Relaxed structures from a DFT study of a free-standing (100) film of 6 cation layers cut from antipolar orthorhombic (Pbca) Hf0.5Zr0.5O2; indexed on a 10.0 × 5.2 × 5.1 Å cell, Hf and Zr in alternate planes, with 3 H2O taken up on each face per 27 Å² cell

They can include metastable forms, forms that only their symmetry keeps from distorting, and reference structures, such as a clean host or a free molecule. Many lattices were held, and may come from another functional. Learned potentials proposed many of the starting structures, and made any amorphous part.

A film (12 H, 6 Hf, 30 O and 6 Zr atoms), relaxed in r2SCAN+rVV10:
54
Lattice="5.0634 0 0 0 5.2385 0 0 0 33.2" pbc="T T F"
H 0.182 3.346 7.02
O 1.114 3.598 7.045
H 1.125 4.535 7.325
H 2.26 1.128 8.344
H 4.979 1.599 8.414
O 1.47 0.628 8.607
O 4.07 1.916 8.606
H 1.642 3.223 8.59
H 4.058 5.161 8.842
O 1.834 3.274 9.565
O 4.37 4.628 9.585
Zr 3.771 2.771 10.406
Hf 1.239 5.078 10.466
O 2.54 1.234 11.346
O 0.02 1.382 11.365
O 0.005 3.878 11.804
O 2.517 3.966 11.831
Zr 3.822 0.163 12.749
Hf 1.291 2.443 12.739
O 0.668 0.667 13.698
O 3.181 1.977 13.673
O 0.658 3.288 14.481
O 3.183 4.6 14.515
Zr 3.817 2.786 15.437
Hf 1.289 5.05 15.445
O 5.06 1.239 16.371
O 2.51 1.358 16.37
O 2.533 3.858 16.827
O 0.021 3.978 16.828
Zr 3.777 0.167 17.761
Hf 1.241 2.431 17.753
O 1.872 0.669 18.717
O 4.41 1.981 18.683
O 1.862 3.286 19.5
O 4.412 4.596 19.526
Zr 3.771 2.782 20.45
Hf 1.239 5.061 20.459
O 0.013 1.347 21.368
O 2.525 1.258 21.394
O 2.509 4.001 21.833
O 5.053 3.852 21.852
Hf 1.29 2.458 22.732
Zr 3.822 0.151 22.793
O 0.695 0.654 23.633
O 3.222 2.006 23.614
H 3.535 2.544 24.354
H 0.888 0.603 24.608
O 1.058 3.247 24.591
O 3.523 4.533 24.591
H 2.613 4.218 24.785
H 0.268 3.746 24.854
H 1.403 1.918 25.871
H 2.347 0.73 26.18
O 1.415 0.981 26.154

A film (12 H, 6 Hf, 30 O and 6 Zr atoms), relaxed in r2SCAN+rVV10:
54
Lattice="5.0634 0 0 0 5.2385 0 0 0 33.7" pbc="T T F"
H 0.162 3.333 6.981
O 1.094 3.585 6.999
H 1.107 4.523 7.276
H 2.245 1.12 8.297
H 4.965 1.592 8.368
H 1.626 3.215 8.546
O 1.456 0.62 8.561
O 4.055 1.91 8.561
H 4.042 5.156 8.799
O 1.819 3.266 9.521
O 4.355 4.622 9.541
Zr 3.757 2.765 10.36
Hf 1.225 5.071 10.421
O 2.526 1.227 11.301
O 0.007 1.376 11.319
O 5.054 3.872 11.759
O 2.503 3.96 11.785
Zr 3.808 0.157 12.703
Hf 1.277 2.437 12.693
O 3.167 1.971 13.627
O 0.654 0.66 13.651
O 0.644 3.282 14.435
O 3.169 4.594 14.469
Zr 3.802 2.78 15.391
Hf 1.274 5.044 15.399
O 5.046 1.233 16.323
O 2.495 1.352 16.324
O 2.519 3.852 16.781
O 0.006 3.972 16.782
Zr 3.762 0.161 17.713
Hf 1.226 2.424 17.706
O 4.394 1.977 18.632
O 1.854 0.664 18.672
O 1.843 3.283 19.454
O 4.396 4.596 19.479
Zr 3.754 2.776 20.396
Hf 1.224 5.057 20.417
O 2.517 1.254 21.337
O 5.057 1.344 21.325
O 5.029 3.841 21.802
O 2.496 3.99 21.79
Zr 3.811 0.149 22.733
Hf 1.278 2.456 22.693
O 0.763 0.565 23.494
O 3.195 1.989 23.594
H 3.437 2.597 24.311
H 0.936 0.446 24.449
O 0.907 3.093 24.566
O 3.614 4.542 24.56
H 0.137 3.648 24.787
H 2.96 4.861 25.199
H 1.324 1.859 25.686
O 1.561 0.976 26.076
H 0.873 0.782 26.719

A film (12 H, 6 Hf, 30 O and 6 Zr atoms), relaxed in r2SCAN+rVV10:
54
Lattice="5.0634 0 0 0 5.2385 0 0 0 33.6" pbc="T T F"
H 0.181 3.359 6.98
O 1.113 3.608 7.004
H 1.128 4.545 7.285
H 2.264 1.136 8.301
H 4.982 1.608 8.369
H 1.643 3.232 8.548
O 1.475 0.636 8.565
O 4.071 1.918 8.565
H 4.058 5.183 8.811
O 1.836 3.282 9.523
O 4.374 4.634 9.541
Zr 3.773 2.78 10.363
Hf 1.241 5.086 10.424
O 2.542 1.242 11.303
O 0.022 1.391 11.322
O 0.007 3.886 11.763
O 2.52 3.975 11.787
Zr 3.824 0.171 12.705
Hf 1.293 2.451 12.696
O 3.183 1.986 13.629
O 0.67 0.675 13.654
O 0.659 3.297 14.438
O 3.184 4.61 14.472
Zr 3.816 2.795 15.393
Hf 1.288 5.059 15.402
O 5.059 1.248 16.326
O 2.508 1.368 16.326
O 2.532 3.868 16.783
O 0.019 3.987 16.784
Zr 3.774 0.175 17.716
Hf 1.239 2.44 17.707
O 4.408 1.992 18.636
O 1.867 0.68 18.673
O 1.857 3.301 19.454
O 4.407 4.611 19.481
Zr 3.763 2.789 20.399
Hf 1.235 5.073 20.417
O 2.514 1.28 21.337
O 5.059 1.349 21.332
O 5.046 3.852 21.797
O 2.509 4.01 21.793
Zr 3.83 0.164 22.73
Hf 1.29 2.472 22.692
O 0.781 0.586 23.504
O 3.205 2.002 23.582
H 3.498 2.527 24.337
H 0.988 0.457 24.454
O 0.817 3.12 24.548
O 3.645 4.592 24.574
H 4.488 4.154 24.834
H 1.12 2.542 25.261
H 2.567 0.123 25.618
O 1.818 0.632 26.03
H 1.388 0.008 26.62
